Relaxed structures: I4/mmm In(110) on P6422 TaSi2(10-10)

6 cells of In(110) on 2 of TaSi2(10-10), with [1-11] along [0001]; the film is strained by −1.3% and −4.4% in the plane and +6.2% along its normal. The learned potential PET-MAD placed the film on the substrate, for up to three pairs of terminations. DFT then relaxed up to 6 Å on each side of the interface, with the rest of the substrate held and the rest of the film rigid, and the same atoms of each slab alone.

The interface (In30Si36Ta18), relaxed in r2SCAN+rVV10:
84
Lattice="0 6.5525 0 -9.5344 0 0 0 0 36" pbc="T T F"
Si -8.162 2.404 6.548
Si -3.395 2.404 6.548
Si -6.132 6.343 6.552
Si -1.365 6.343 6.552
Si -4.768 4.369 6.975
Si -0.001 4.369 6.975
Ta -8.403 0.007 7.702
Ta -3.635 0.007 7.702
Ta -5.897 2.18 7.706
Ta -1.13 2.18 7.706
Si -7.15 4.37 8.327
Si -2.383 4.37 8.327
Si -6.037 0.018 9.133
Si -1.27 0.018 9.133
Si -8.261 2.169 9.133
Si -3.494 2.169 9.133
Ta -4.77 4.369 9.751
Ta -0.003 4.369 9.751
Si -6.005 2.205 10.408
Si -1.238 2.205 10.408
Si -8.296 6.534 10.404
Si -3.529 6.534 10.404
Si -7.152 4.369 11.021
Si -2.385 4.369 11.021
Ta -5.959 0 11.785
Ta -1.192 0 11.785
Ta -8.343 2.184 11.785
Ta -3.575 2.184 11.785
Si -4.768 4.368 12.526
Si -0.001 4.369 12.54
Si -8.397 0.007 13.215
Si -3.632 0.002 13.202
Si -5.904 2.183 13.202
Si -1.139 2.178 13.215
Ta -7.156 4.371 13.847
Ta -2.38 4.367 13.847
Si -8.405 2.187 14.519
Si -3.634 2.189 14.51
Si -5.903 6.548 14.51
Si -1.131 6.551 14.52
Si -4.769 4.368 15.099
Si -0.001 4.369 15.145
Ta -5.968 2.21 15.883
Ta -1.182 2.196 15.943
Ta -8.357 6.543 15.946
Ta -3.571 6.527 15.882
Si -2.393 4.354 16.75
Si -7.142 4.385 16.75
Si -5.875 0.001 17.222
Si -8.34 2.243 17.215
Si -3.662 2.184 17.22
Si -1.2 6.5 17.214
Ta -4.768 4.37 17.809
Ta 0.001 4.375 17.914
In -1.28 2.027 19.235
In -8.253 0.17 19.252
In -7.088 3.479 19.528
In -2.452 5.258 19.527
In -4.224 2.514 20.005
In -5.318 6.222 20.01
In -0.009 4.371 21.267
In -0.093 1.083 22.082
In -6.557 1.451 22.093
In -3.16 0.751 22.17
In -3.085 4.129 22.383
In -6.468 4.617 22.39
In -7.952 2.726 24.703
In -4.774 2.726 24.703
In -1.596 2.726 24.703
In -7.952 6.003 24.703
In -4.774 6.003 24.703
In -1.596 6.003 24.703
In -6.364 1.079 27.142
In -3.185 1.079 27.142
In -0.007 1.079 27.142
In -6.364 4.356 27.142
In -3.185 4.356 27.142
In -0.007 4.356 27.142
In -7.953 2.721 29.587
In -4.775 2.721 29.587
In -1.597 2.721 29.587
In -7.953 5.997 29.587
In -4.775 5.997 29.587
In -1.597 5.997 29.587

The strained slab of I4/mmm In(110) alone (In30), relaxed in r2SCAN+rVV10:
30
Lattice="0 6.5525 0 -9.5344 0 0 0 0 23.04" pbc="T T F"
In -7.975 2.737 6.533
In -4.795 2.736 6.529
In -1.617 2.739 6.537
In -7.971 6.012 6.532
In -4.792 6.011 6.535
In -1.615 6.015 6.533
In -6.383 1.097 9.007
In -3.206 1.102 9.009
In -0.026 1.096 9.01
In -6.379 4.372 9.009
In -3.202 4.377 9.01
In -0.022 4.374 9.01
In -7.958 2.746 11.52
In -4.78 2.746 11.52
In -1.602 2.746 11.52
In -7.958 6.022 11.52
In -4.78 6.022 11.52
In -1.602 6.022 11.52
In -6.369 1.099 13.959
In -3.191 1.099 13.959
In -0.013 1.099 13.959
In -6.369 4.375 13.959
In -3.191 4.375 13.959
In -0.013 4.375 13.959
In -7.959 2.741 16.403
In -4.781 2.741 16.403
In -1.603 2.741 16.403
In -7.959 6.017 16.403
In -4.781 6.017 16.403
In -1.603 6.017 16.403

The interface (In30Si36Ta18), relaxed in r2SCAN+rVV10:
84
Lattice="0 6.5525 0 -9.5344 0 0 0 0 38.4" pbc="T T F"
Ta -7.15 4.369 7.564
Ta -2.383 4.369 7.564
Si -6.05 0.061 7.872
Si -1.283 0.061 7.872
Si -8.241 2.124 7.876
Si -3.474 2.124 7.876
Si -9.533 4.371 8.516
Si -4.766 4.371 8.516
Ta -5.968 2.202 9.33
Ta -1.201 2.202 9.33
Ta -8.334 6.541 9.324
Ta -3.567 6.541 9.324
Si -7.15 4.37 10.152
Si -2.383 4.37 10.152
Si -8.304 2.187 10.699
Si -3.537 2.187 10.699
Si -5.997 6.548 10.694
Si -1.23 6.548 10.694
Ta -4.768 4.366 11.406
Ta 0 4.366 11.406
Si -8.283 0.004 12.027
Si -3.516 0.004 12.027
Si -6.018 2.18 12.031
Si -1.251 2.18 12.031
Si -7.151 4.368 12.674
Si -2.384 4.368 12.674
Ta -5.959 0 13.428
Ta -1.192 0 13.428
Ta -8.343 2.184 13.428
Ta -3.575 2.184 13.428
Si -9.533 4.369 14.201
Si -4.766 4.368 14.204
Si -8.395 0.006 14.852
Si -3.626 0.001 14.857
Si -5.903 2.178 14.858
Si -1.139 2.183 14.853
Ta -2.383 4.369 15.449
Ta -7.148 4.37 15.453
Si -8.417 2.21 16.15
Si -3.649 2.196 16.158
Si -5.88 6.531 16.155
Si -1.117 6.54 16.154
Si -4.76 4.359 16.873
Si -0.009 4.385 16.855
Ta -8.295 0.036 17.521
Ta -6.001 2.15 17.544
Ta -3.533 0.014 17.595
Ta -1.227 2.166 17.581
Si -7.165 4.37 18.217
Si -2.364 4.369 18.195
Si -8.459 2.387 18.828
Si -3.711 2.36 18.83
Si -1.028 6.4 18.848
Si -5.839 6.355 18.855
In -0.996 2.558 20.696
In -3.616 6.022 20.701
In -6.995 1.401 20.853
In -6.824 4.739 21.088
In -0.28 5.569 21.277
In -4.209 2.977 21.359
In -2.021 1.007 23.33
In -5.182 0.786 23.414
In -8.406 0.659 23.579
In -8.614 3.802 23.635
In -2.216 4.286 23.562
In -5.449 4.161 23.865
In -7.044 2.41 26.16
In -3.866 2.41 26.16
In -0.688 2.41 26.16
In -7.044 5.686 26.16
In -3.866 5.686 26.16
In -0.688 5.686 26.16
In -8.634 0.763 28.599
In -5.456 0.763 28.599
In -2.277 0.763 28.599
In -8.634 4.04 28.599
In -5.456 4.04 28.599
In -2.277 4.04 28.599
In -7.045 2.405 31.043
In -3.867 2.405 31.043
In -0.689 2.405 31.043
In -7.045 5.681 31.043
In -3.867 5.681 31.043
In -0.689 5.681 31.043
